Relaxed structures: P63/mcm Sc5Si3(0001) on P63/mmc Ti2AlC(0001)

1 cell of Sc5Si3(0001) on 7 of Ti2AlC(0001), with [11-20] along [5-4-10]; the film is strained by +2.4% and +2.4% in the plane and −0.9% along its normal. The learned potential PET-MAD placed the film on the substrate, for up to three pairs of terminations. DFT then relaxed up to 6 Å on each side of the interface, with the rest of the substrate held and the rest of the film rigid, and the same atoms of each slab alone.

The interface (14 Al, 14 C, 20 Sc, 12 Si and 28 Ti atoms), relaxed in r2SCAN+rVV10:
88
Lattice="-1.526 7.9293 0 -6.104 -5.2862 0 0 0 38.4" pbc="T T F"
Al -6.098 -3.526 7.476
Al -4.572 -0.883 7.476
Al -1.52 -0.883 7.476
Al -6.098 1.76 7.476
Al -3.046 1.76 7.476
Al -4.572 4.403 7.476
Al -1.52 4.403 7.476
Ti -6.103 -1.762 9.709
Ti -3.051 -1.763 9.709
Ti -4.577 0.881 9.709
Ti -1.525 0.881 9.709
Ti -6.103 3.524 9.709
Ti -3.051 3.524 9.709
Ti -1.525 6.167 9.709
C -4.577 -2.644 10.872
C -6.103 -0.001 10.872
C -3.051 -0.001 10.872
C -7.629 2.642 10.872
C -4.577 2.642 10.872
C -1.525 2.642 10.872
C -3.051 5.285 10.872
Ti -6.103 -3.525 12.018
Ti -4.577 -0.882 12.018
Ti -1.525 -0.882 12.018
Ti -6.103 1.762 12.018
Ti -3.051 1.762 12.018
Ti -4.577 4.405 12.018
Ti -1.525 4.405 12.018
Al -6.104 -1.762 14.267
Al -3.052 -1.762 14.267
Al -4.578 0.881 14.267
Al -1.526 0.881 14.267
Al -6.104 3.524 14.267
Al -3.052 3.524 14.267
Al -1.526 6.167 14.267
Ti -4.548 -0.888 16.513
Ti -6.101 1.782 16.515
Ti -4.57 4.399 16.526
Ti -1.533 4.382 16.515
Ti -6.12 -3.537 16.572
Ti -1.511 -0.854 16.565
Ti -3.02 1.74 16.568
C -6.096 -0.006 17.592
C -6.096 -5.279 17.741
C -4.569 -2.657 17.664
C -3.028 -0.006 17.74
C -4.558 2.644 17.662
C -1.525 2.632 17.741
C -3.048 5.29 17.66
Ti -3.045 -1.78 18.826
Ti -6.072 -1.722 18.786
Ti -4.619 0.877 18.782
Ti -6.072 3.526 18.841
Ti -3.06 3.534 18.839
Ti -1.492 6.124 18.781
Ti -1.512 0.881 19.023
Si -3.678 2.036 20.948
Si -5.554 -3.146 20.967
Si -2.989 6.354 20.955
Sc -6.46 1.849 21.349
Sc -4.304 -0.649 21.351
Sc -1.441 4.032 21.353
Sc -4.583 4.388 22.234
Sc -1.529 0.868 22.416
Si -3.128 -1.048 23.917
Si -6.71 3.096 23.906
Si -2.406 3.201 23.916
Sc -5.728 -1.994 23.959
Sc -4.594 1.3 23.965
Sc -1.917 5.932 23.962
Sc -1.529 0.872 25.334
Sc -4.59 4.389 25.292
Sc -6.483 1.944 26.748
Sc -1.514 3.963 26.749
Si -5.513 -3.099 26.789
Sc -4.224 -0.667 26.751
Si -3.731 2.04 26.789
Si -2.971 6.299 26.79
Sc -1.528 0.865 28.219
Sc -4.579 4.387 28.219
Sc -5.73 -1.985 29.469
Sc -4.593 1.297 29.468
Sc -1.899 5.927 29.465
Si -3.065 -1.072 29.737
Si -6.718 3.144 29.736
Si -2.438 3.161 29.739
Sc -1.532 0.867 31.026
Sc -4.592 4.386 31.027

The strained slab of P63/mcm Sc5Si3(0001) alone (20 Sc and 12 Si atoms), relaxed in r2SCAN+rVV10:
32
Lattice="-1.526 7.9293 0 -6.104 -5.2862 0 0 0 23.04" pbc="T T F"
Si -5.539 -3.022 6.577
Sc -4.142 -0.709 6.595
Sc -6.514 2.032 6.6
Si -3.809 1.973 6.575
Sc -1.597 3.891 6.601
Si -2.901 6.262 6.599
Sc -1.539 0.862 7.687
Sc -4.594 4.375 7.687
Sc -5.744 -1.969 9.302
Si -3.113 -1.065 9.291
Sc -4.62 1.273 9.301
Si -6.72 3.098 9.306
Si -2.418 3.181 9.307
Sc -1.887 5.911 9.313
Sc -1.54 0.858 10.725
Sc -4.594 4.38 10.725
Sc -4.23 -0.678 12.145
Sc -6.489 1.934 12.142
Sc -1.52 3.952 12.143
Si -5.519 -3.11 12.183
Si -3.737 2.029 12.183
Si -2.977 6.288 12.185
Sc -1.533 0.855 13.613
Sc -4.585 4.377 13.614
Sc -5.736 -1.995 14.864
Sc -4.598 1.286 14.862
Sc -1.905 5.917 14.86
Si -3.071 -1.083 15.131
Si -6.723 3.133 15.131
Si -2.443 3.151 15.133
Sc -1.537 0.856 16.421
Sc -4.598 4.376 16.422

The interface (14 Al, 14 C, 20 Sc, 12 Si and 28 Ti atoms), relaxed in r2SCAN+rVV10:
88
Lattice="-1.526 7.9293 0 -6.104 -5.2862 0 0 0 38.4" pbc="T T F"
Al -6.098 -3.526 7.304
Al -4.572 -0.883 7.304
Al -1.52 -0.883 7.304
Al -6.098 1.76 7.304
Al -3.046 1.76 7.304
Al -4.572 4.403 7.304
Al -1.52 4.403 7.304
Ti -6.103 -1.762 9.537
Ti -3.051 -1.763 9.537
Ti -4.577 0.881 9.537
Ti -1.525 0.881 9.537
Ti -6.103 3.524 9.537
Ti -3.051 3.524 9.537
Ti -1.525 6.167 9.537
C -4.577 -2.644 10.7
C -6.103 -0.001 10.7
C -3.051 -0.001 10.7
C -7.629 2.642 10.7
C -4.577 2.642 10.7
C -1.525 2.642 10.7
C -3.051 5.285 10.7
Ti -6.103 -3.525 11.847
Ti -4.577 -0.882 11.847
Ti -1.525 -0.882 11.847
Ti -6.103 1.762 11.847
Ti -3.051 1.762 11.847
Ti -4.577 4.405 11.847
Ti -1.525 4.405 11.847
Al -6.104 -1.762 14.096
Al -3.052 -1.762 14.096
Al -4.578 0.881 14.096
Al -1.526 0.881 14.096
Al -6.104 3.524 14.096
Al -3.052 3.524 14.096
Al -1.526 6.167 14.096
Ti -1.519 4.402 16.331
Ti -6.079 -3.546 16.383
Ti -4.553 -0.897 16.367
Ti -1.514 -0.858 16.368
Ti -6.089 1.79 16.382
Ti -3.065 1.754 16.367
Ti -4.596 4.396 16.382
C -6.087 -0.009 17.464
C -3.042 -0.001 17.514
C -1.529 2.64 17.466
C -3.041 5.294 17.465
C -6.091 -5.252 17.568
C -4.543 -2.663 17.559
C -4.603 2.628 17.563
Ti -6.076 -1.806 18.591
Ti -3.096 3.523 18.596
Ti -1.488 6.205 18.587
Ti -2.976 -1.742 18.694
Ti -4.585 0.812 18.694
Ti -1.569 0.933 18.699
Ti -6.098 3.528 18.851
Sc -1.526 4.413 20.489
Si -4.168 4.701 20.935
Si -6.035 1.252 20.952
Si -0.481 1.975 20.956
Sc -4.552 -1.241 21.379
Sc -1.188 -0.684 21.376
Sc -3.369 1.934 21.37
Sc -6.099 3.529 22.619
Sc -1.517 4.367 22.874
Si -1.604 6.918 24.148
Si -5.402 -2.092 24.169
Sc -2.667 -1.956 24.191
Sc -4.935 0.637 24.19
Sc -1.558 1.288 24.196
Si -3.668 3.074 24.154
Sc -6.098 3.513 25.603
Sc -1.518 4.395 25.604
Sc -4.559 -1.324 27.004
Sc -1.155 -0.661 27.006
Si -6.02 0.992 27.023
Sc -3.429 1.958 27.004
Si -0.692 2.066 27.024
Si -3.95 4.843 27.02
Sc -6.095 3.516 28.39
Sc -1.52 4.392 28.629
Sc -2.632 -2.01 29.681
Sc -4.986 0.631 29.679
Sc -1.521 1.348 29.688
Si -5.341 -2.135 29.884
Si -3.738 3.043 29.884
Si -1.579 6.994 29.875
Sc -6.103 3.517 31.182

The strained slab of P63/mcm Sc5Si3(0001) alone (20 Sc and 12 Si atoms), relaxed in r2SCAN+rVV10:
32
Lattice="-1.526 7.9293 0 -6.104 -5.2862 0 0 0 25.6" pbc="T T F"
Sc -1.532 4.396 7.184
Si -6.035 0.916 8.468
Si -0.759 2.113 8.486
Si -3.897 4.87 8.492
Sc -4.607 -1.388 8.695
Sc -1.088 -0.664 8.709
Sc -3.473 2.025 8.699
Sc -6.106 3.518 9.782
Sc -1.529 4.397 10.001
Si -5.425 -2.095 11.364
Sc -2.677 -1.965 11.386
Sc -4.946 0.64 11.383
Sc -1.555 1.307 11.386
Si -3.677 3.089 11.362
Si -1.602 6.92 11.369
Sc -6.108 3.516 12.807
Sc -1.528 4.397 12.808
Sc -4.569 -1.322 14.207
Sc -1.166 -0.658 14.21
Si -6.031 0.994 14.227
Sc -3.439 1.961 14.208
Si -0.702 2.068 14.228
Si -3.961 4.846 14.224
Sc -6.105 3.518 15.594
Sc -1.53 4.395 15.832
Sc -2.643 -2.007 16.885
Sc -4.997 0.633 16.883
Sc -1.532 1.351 16.891
Si -5.352 -2.133 17.087
Si -3.748 3.045 17.088
Si -1.589 6.997 17.079
Sc -6.113 3.519 18.386

The interface (14 Al, 14 C, 20 Sc, 12 Si and 28 Ti atoms), relaxed in r2SCAN+rVV10:
88
Lattice="-1.526 7.9293 0 -6.104 -5.2862 0 0 0 35.84" pbc="T T F"
Ti -6.103 -3.527 6.74
Ti -4.577 -0.884 6.74
Ti -1.525 -0.884 6.74
Ti -6.103 1.76 6.74
Ti -3.051 1.76 6.74
Ti -4.577 4.403 6.74
Ti -1.525 4.403 6.74
C -4.576 -2.646 7.89
C -6.102 -0.003 7.89
C -3.05 -0.003 7.89
C -7.628 2.64 7.89
C -4.576 2.64 7.89
C -1.524 2.64 7.89
C -3.05 5.283 7.89
Ti -6.101 -1.765 9.039
Ti -3.049 -1.765 9.039
Ti -4.575 0.878 9.039
Ti -1.523 0.878 9.039
Ti -6.101 3.522 9.039
Ti -3.049 3.522 9.039
Ti -1.523 6.165 9.039
Al -6.104 -3.524 11.297
Al -4.578 -0.881 11.297
Al -1.526 -0.881 11.297
Al -6.104 1.762 11.297
Al -3.052 1.762 11.297
Al -4.578 4.405 11.297
Al -1.526 4.405 11.297
Ti -6.111 3.522 13.524
Ti -6.117 -1.751 13.588
Ti -3.042 -1.764 13.566
Ti -4.597 0.856 13.569
Ti -1.547 0.896 13.566
Ti -3.039 3.514 13.58
Ti -1.54 6.144 13.574
C -4.567 -2.631 14.685
C -3.06 -0.002 14.74
C -0.035 0.002 14.668
C -4.583 2.612 14.679
C -1.532 2.645 14.746
C -3.05 5.27 14.733
C -6.125 -0.009 14.751
Ti -6.047 -3.543 15.808
Ti -6.151 1.816 15.794
Ti -4.612 4.349 15.795
Ti -4.557 -0.875 15.887
Ti -1.546 -0.876 15.859
Ti -3.077 1.731 15.894
Ti -1.539 4.389 15.95
Al -5.355 0.751 18.006
Al -1.272 1.857 18.046
Al -3.966 5.587 17.997
Al -6.058 3.594 18.149
Al -5.152 -1.906 18.407
Al -3.653 2.911 18.376
Al -1.812 7.222 18.351
Sc -3.015 0.063 19.263
Sc -1.483 4.555 19.336
Sc -6.382 -3.667 20.78
Sc -5.689 1.706 20.764
Sc -4.595 4.872 20.777
Si -5.191 -1.112 20.907
Si -2.981 2.572 20.866
Si -2.429 6.761 20.884
Sc -3.016 0.092 22.207
Sc -1.498 4.5 22.239
Sc -4.923 -2.388 23.646
Si -5.465 0.488 23.61
Si -1.429 2.002 23.609
Sc -7.565 2.326 23.645
Sc -4.212 2.963 23.646
Si -3.675 5.699 23.615
Sc -3.025 0.09 25.096
Sc -1.497 4.493 25.096
Si -5.144 -1.229 26.513
Sc -5.695 1.642 26.492
Sc -0.346 1.63 26.492
Si -3.105 2.585 26.513
Sc -4.553 4.933 26.494
Si -2.347 6.841 26.508
Sc -3.023 0.085 28.105
Sc -1.499 4.495 28.105
Sc -4.953 -2.228 29.21
Si -5.503 0.646 29.201
Si -1.3 1.959 29.202
Sc -4.064 2.915 29.214
Si -3.793 5.587 29.207
Sc -1.575 7.512 29.204

The strained slab of P63/mcm Sc5Si3(0001) alone (20 Sc and 12 Si atoms), relaxed in r2SCAN+rVV10:
32
Lattice="-1.526 7.9293 0 -6.104 -5.2862 0 0 0 23.04" pbc="T T F"
Sc -3.058 0.045 6.575
Sc -1.524 4.48 6.575
Si -5.17 -1.238 7.831
Si -3.109 2.546 7.829
Si -2.388 6.794 7.833
Sc -5.698 1.546 8.162
Sc -0.425 1.616 8.184
Sc -4.524 4.934 8.162
Sc -3.042 0.054 9.387
Sc -1.514 4.462 9.387
Si -5.499 0.484 10.844
Si -3.711 5.644 10.844
Sc -4.947 -2.392 10.882
Si -1.434 1.965 10.855
Sc -4.214 2.929 10.867
Sc -1.499 7.562 10.882
Sc -3.05 0.058 12.301
Sc -1.523 4.461 12.3
Si -5.169 -1.261 13.718
Sc -5.721 1.61 13.697
Sc -0.372 1.598 13.696
Si -3.131 2.553 13.718
Sc -4.578 4.901 13.698
Si -2.372 6.809 13.713
Sc -3.048 0.053 15.31
Sc -1.525 4.463 15.31
Sc -4.978 -2.26 16.414
Si -5.528 0.614 16.405
Si -1.325 1.927 16.407
Sc -4.09 2.883 16.419
Si -3.818 5.555 16.412
Sc -1.6 7.48 16.409
